Relaxed structures from a DFT study of CH2C(O)CHC(CH2)O adsorbed on Co(0001)

They can include metastable forms and reference structures, such as a clean host or a free molecule. Learned potentials proposed many of the starting structures, and made any amorphous part.

A slab (C5Co64H5O2, net moment 104.3 μB), relaxed in rev-vdW-DF2 with the first 32 atoms held:
76
Lattice="9.913 0 0 -4.9565 8.5849 0 0 0 22.5" pbc="T T F"
Co 0 1.431 6
Co 2.478 1.431 6
Co 4.957 1.431 6
Co 7.435 1.431 6
Co -1.239 3.577 6
Co 1.239 3.577 6
Co 3.717 3.577 6
Co 6.196 3.577 6
Co -2.478 5.723 6
Co 0 5.723 6
Co 2.478 5.723 6
Co 4.957 5.723 6
Co -3.717 7.87 6
Co -1.239 7.87 6
Co 1.239 7.87 6
Co 3.717 7.87 6
Co 1.239 0.715 8.001
Co 3.717 0.715 8.001
Co 6.196 0.715 8.001
Co 8.674 0.715 8.001
Co 0 2.862 8.001
Co 2.478 2.862 8.001
Co 4.957 2.862 8.001
Co 7.435 2.862 8.001
Co -1.239 5.008 8.001
Co 1.239 5.008 8.001
Co 3.717 5.008 8.001
Co 6.196 5.008 8.001
Co -2.478 7.154 8.001
Co 0 7.154 8.001
Co 2.478 7.154 8.001
Co 4.957 7.154 8.001
Co 0.001 1.421 10.033
Co 2.485 1.43 10.026
Co 4.968 1.446 10.024
Co 7.446 1.434 10.048
Co -1.241 3.577 10.033
Co 1.246 3.579 10.008
Co -2.469 5.729 10.006
Co 0.005 5.727 10.027
Co -3.705 7.87 10.005
Co -1.215 7.881 10.015
Co 1.259 7.869 10.025
Co 3.732 3.591 10.067
Co 6.199 3.574 10.067
Co 2.498 5.725 10.068
Co 4.959 5.721 10.077
Co 3.718 7.868 10.066
Co 6.192 0.713 11.947
Co 2.421 2.838 11.947
Co 0.004 2.859 11.94
Co 1.191 4.967 11.948
Co -2.415 7.187 11.921
Co 1.25 0.731 11.98
Co 3.727 0.721 11.955
Co 8.68 0.726 12.015
Co 4.905 2.839 12.042
Co 7.454 2.857 12.015
Co -1.215 5.004 11.979
Co 6.292 5.036 11.998
Co 2.429 7.115 12.043
Co 0.011 7.157 11.957
Co 5.031 7.214 11.995
Co 3.613 4.946 12.176
O 4.702 3.949 13.716
O 3.292 6.388 13.716
C 7.115 4.119 13.788
C 4.644 8.395 13.782
C 5.792 4.717 13.909
C 4.501 6.948 13.906
H 8.669 0.37 14.038
H 7.132 3.032 14.041
C 5.691 6.148 14.034
H 0.569 0.246 14.276
H -1.979 4.663 14.281
H -3.327 6.667 14.393

A slab (C5Co64H5O2, net moment 104.3 μB), relaxed in rev-vdW-DF2 with the first 32 atoms held:
76
Lattice="9.913 0 0 -4.9565 8.5849 0 0 0 22.5" pbc="T T F"
Co 0 1.431 6
Co 2.478 1.431 6
Co 4.957 1.431 6
Co 7.435 1.431 6
Co -1.239 3.577 6
Co 1.239 3.577 6
Co 3.717 3.577 6
Co 6.196 3.577 6
Co -2.478 5.723 6
Co 0 5.723 6
Co 2.478 5.723 6
Co 4.957 5.723 6
Co -3.717 7.87 6
Co -1.239 7.87 6
Co 1.239 7.87 6
Co 3.717 7.87 6
Co 1.239 0.715 8.001
Co 3.717 0.715 8.001
Co 6.196 0.715 8.001
Co 8.674 0.715 8.001
Co 0 2.862 8.001
Co 2.478 2.862 8.001
Co 4.957 2.862 8.001
Co 7.435 2.862 8.001
Co -1.239 5.008 8.001
Co 1.239 5.008 8.001
Co 3.717 5.008 8.001
Co 6.196 5.008 8.001
Co -2.478 7.154 8.001
Co 0 7.154 8.001
Co 2.478 7.154 8.001
Co 4.957 7.154 8.001
Co 0.013 1.444 10.024
Co 2.491 1.432 10.048
Co 4.958 1.42 10.033
Co 7.443 1.428 10.026
Co 3.716 3.576 10.033
Co 6.204 3.577 10.008
Co 2.489 5.727 10.006
Co 4.963 5.726 10.027
Co -3.697 7.867 10.026
Co 1.252 7.868 10.005
Co 3.743 7.88 10.015
Co -1.224 3.589 10.066
Co 1.244 3.572 10.067
Co -2.457 5.723 10.068
Co 0.004 5.719 10.077
Co -1.237 7.866 10.067
Co 1.238 0.71 11.947
Co 7.379 2.836 11.947
Co 4.963 2.857 11.94
Co 6.149 4.965 11.948
Co 2.544 7.184 11.921
Co 3.726 0.723 12.016
Co 6.209 0.728 11.98
Co 8.685 0.719 11.955
Co -0.05 2.836 12.041
Co 2.5 2.854 12.014
Co 1.338 5.033 11.998
Co 3.744 5.001 11.979
Co -2.525 7.112 12.044
Co 0.077 7.21 11.995
Co 4.969 7.154 11.958
Co -1.341 4.943 12.176
O -0.252 3.945 13.715
O -1.659 6.384 13.716
C 2.162 4.11 13.787
C -0.305 8.389 13.784
C 0.839 4.71 13.908
C -0.448 6.943 13.906
H 3.72 0.363 14.041
H 2.178 3.022 14.039
C 0.741 6.141 14.034
H 5.533 0.241 14.276
H 2.981 4.652 14.282
H 1.638 6.658 14.392

A slab (C5Co64H5O2, net moment 104 μB), relaxed in rev-vdW-DF2 with the first 32 atoms held:
76
Lattice="9.913 0 0 -4.9565 8.5849 0 0 0 22.5" pbc="T T F"
Co 0 1.431 6
Co 2.478 1.431 6
Co 4.957 1.431 6
Co 7.435 1.431 6
Co -1.239 3.577 6
Co 1.239 3.577 6
Co 3.717 3.577 6
Co 6.196 3.577 6
Co -2.478 5.723 6
Co 0 5.723 6
Co 2.478 5.723 6
Co 4.957 5.723 6
Co -3.717 7.87 6
Co -1.239 7.87 6
Co 1.239 7.87 6
Co 3.717 7.87 6
Co 1.239 0.715 8.001
Co 3.717 0.715 8.001
Co 6.196 0.715 8.001
Co 8.674 0.715 8.001
Co 0 2.862 8.001
Co 2.478 2.862 8.001
Co 4.957 2.862 8.001
Co 7.435 2.862 8.001
Co -1.239 5.008 8.001
Co 1.239 5.008 8.001
Co 3.717 5.008 8.001
Co 6.196 5.008 8.001
Co -2.478 7.154 8.001
Co 0 7.154 8.001
Co 2.478 7.154 8.001
Co 4.957 7.154 8.001
Co 2.469 1.435 10.042
Co 4.961 1.432 10.021
Co 7.445 1.43 10.034
Co 3.709 3.57 10.038
Co 6.204 3.58 10.02
Co -2.468 5.717 10.037
Co -0.003 5.726 10.046
Co 2.488 5.738 10.013
Co 4.961 5.72 10.021
Co -3.723 7.869 10.013
Co -1.232 7.866 10.028
Co 3.705 7.881 10.049
Co 0.002 1.441 10.052
Co -1.21 3.585 10.068
Co 1.244 3.563 10.067
Co 1.237 7.86 10.05
Co 3.727 0.722 11.94
Co 1.294 5.034 11.941
Co 4.945 7.127 11.945
Co -2.523 7.165 11.927
Co 1.216 0.659 11.979
Co 6.204 0.719 11.956
Co 8.656 0.727 12.012
Co 4.993 2.857 11.953
Co 7.422 2.877 11.955
Co -1.282 5.037 12.038
Co 3.733 5.006 11.962
Co 6.183 5.001 11.958
Co 2.486 7.149 12.022
Co -0.047 7.216 12.035
Co 0.004 2.84 12.127
Co 2.548 2.837 12.055
O -0.442 6.156 13.674
C 0.289 1.425 13.803
C 1.933 5.725 13.827
C 0.563 5.261 13.859
H 1.008 0.59 13.996
C 0.927 2.727 14
O 2.244 2.812 13.96
C 0.093 3.897 14.054
H 2.021 6.804 14.076
H -0.671 1.236 14.307
H 2.681 5.093 14.315
H -0.921 3.805 14.457

A slab (C5Co64H5O2, net moment 103.2 μB), relaxed in rev-vdW-DF2 with the first 32 atoms held:
76
Lattice="9.913 0 0 -4.9565 8.5849 0 0 0 22.5" pbc="T T F"
Co 0 1.431 6
Co 2.478 1.431 6
Co 4.957 1.431 6
Co 7.435 1.431 6
Co -1.239 3.577 6
Co 1.239 3.577 6
Co 3.717 3.577 6
Co 6.196 3.577 6
Co -2.478 5.723 6
Co 0 5.723 6
Co 2.478 5.723 6
Co 4.957 5.723 6
Co -3.717 7.87 6
Co -1.239 7.87 6
Co 1.239 7.87 6
Co 3.717 7.87 6
Co 1.239 0.715 8.001
Co 3.717 0.715 8.001
Co 6.196 0.715 8.001
Co 8.674 0.715 8.001
Co 0 2.862 8.001
Co 2.478 2.862 8.001
Co 4.957 2.862 8.001
Co 7.435 2.862 8.001
Co -1.239 5.008 8.001
Co 1.239 5.008 8.001
Co 3.717 5.008 8.001
Co 6.196 5.008 8.001
Co -2.478 7.154 8.001
Co 0 7.154 8.001
Co 2.478 7.154 8.001
Co 4.957 7.154 8.001
Co 0.002 1.442 10.042
Co 2.479 1.426 10.028
Co 4.958 1.445 10.032
Co 7.434 1.443 10.025
Co 1.231 3.565 10.042
Co 3.733 3.57 10.046
Co -2.477 5.699 10.043
Co -0.014 5.713 10.035
Co 2.478 5.72 10.027
Co 4.96 5.72 10.032
Co -3.716 7.864 10.026
Co -1.239 7.867 10.032
Co 1.234 7.863 10.027
Co 3.713 7.871 10.025
Co -1.227 3.568 10.079
Co 6.194 3.585 10.062
Co 6.196 0.682 11.94
Co 1.252 5.018 11.947
Co 1.254 0.701 11.962
Co 3.721 0.7 11.966
Co 8.668 0.703 11.951
Co 7.406 2.839 12.004
Co 2.492 2.852 11.958
Co -1.234 5.048 12.029
Co 3.695 5.023 11.958
Co 6.145 5.066 12.022
Co -2.481 7.166 11.958
Co 0.001 7.151 11.969
Co 2.474 7.159 11.968
Co 4.938 7.188 11.954
Co 0.04 2.831 12.099
Co 4.927 2.808 12.058
O 5.905 4.888 13.92
O -0.159 2.985 13.99
C 7.387 2.982 14.037
C 6.053 3.577 14.013
C -1.266 3.726 14.001
C 4.876 2.743 14.116
C -1.126 5.161 14.078
H -0.139 5.475 14.437
H 5.022 1.734 14.516
H 7.475 1.979 14.468
H 3.987 3.25 14.505
H -1.969 5.728 14.477

A slab (C5Co64H5O2, net moment 104.1 μB), relaxed in rev-vdW-DF2 with the first 32 atoms held:
76
Lattice="9.913 0 0 -4.9565 8.5849 0 0 0 22.5" pbc="T T F"
Co 0 1.431 6
Co 2.478 1.431 6
Co 4.957 1.431 6
Co 7.435 1.431 6
Co -1.239 3.577 6
Co 1.239 3.577 6
Co 3.717 3.577 6
Co 6.196 3.577 6
Co -2.478 5.723 6
Co 0 5.723 6
Co 2.478 5.723 6
Co 4.957 5.723 6
Co -3.717 7.87 6
Co -1.239 7.87 6
Co 1.239 7.87 6
Co 3.717 7.87 6
Co 1.239 0.715 8.001
Co 3.717 0.715 8.001
Co 6.196 0.715 8.001
Co 8.674 0.715 8.001
Co 0 2.862 8.001
Co 2.478 2.862 8.001
Co 4.957 2.862 8.001
Co 7.435 2.862 8.001
Co -1.239 5.008 8.001
Co 1.239 5.008 8.001
Co 3.717 5.008 8.001
Co 6.196 5.008 8.001
Co -2.478 7.154 8.001
Co 0 7.154 8.001
Co 2.478 7.154 8.001
Co 4.957 7.154 8.001
Co 0.013 1.44 10.004
Co 2.488 1.434 10.037
Co 4.976 1.448 10.04
Co 7.435 1.412 10.011
Co -1.233 3.594 10.023
Co 1.257 3.584 10.028
Co 3.736 3.574 10.039
Co -0.004 5.708 10.041
Co 2.485 5.735 10.044
Co -3.723 7.87 10.036
Co -1.233 7.874 10.014
Co 1.245 7.86 10.05
Co 6.179 3.585 10.058
Co -2.471 5.717 10.065
Co 4.969 5.724 10.051
Co 3.715 7.85 10.053
Co 8.779 0.71 11.942
Co 7.471 2.799 11.897
Co 0.039 2.896 11.943
Co -0.059 7.111 11.948
Co 6.148 0.643 12.01
Co 1.273 0.728 11.982
Co 3.726 0.715 11.957
Co 2.502 2.869 11.969
Co 1.245 5.007 11.972
Co 3.718 5.007 11.96
Co -2.471 7.2 11.951
Co 4.967 7.158 12.016
Co 4.966 2.831 12.09
Co -1.248 5.013 12.092
Co 6.204 5.062 12.053
Co 2.431 7.139 12.067
O 7.094 0.041 13.713
O 7.343 4.445 13.65
C 9.498 0.075 13.84
C 8.218 0.767 13.86
C 8.204 2.23 13.866
C 7.064 3.124 13.868
C 5.671 2.759 14.042
H -0.757 2.706 14.151
H 4.497 7.606 14.167
H 0.439 0.615 14.273
H 5.496 1.787 14.511
H 5.068 3.569 14.475
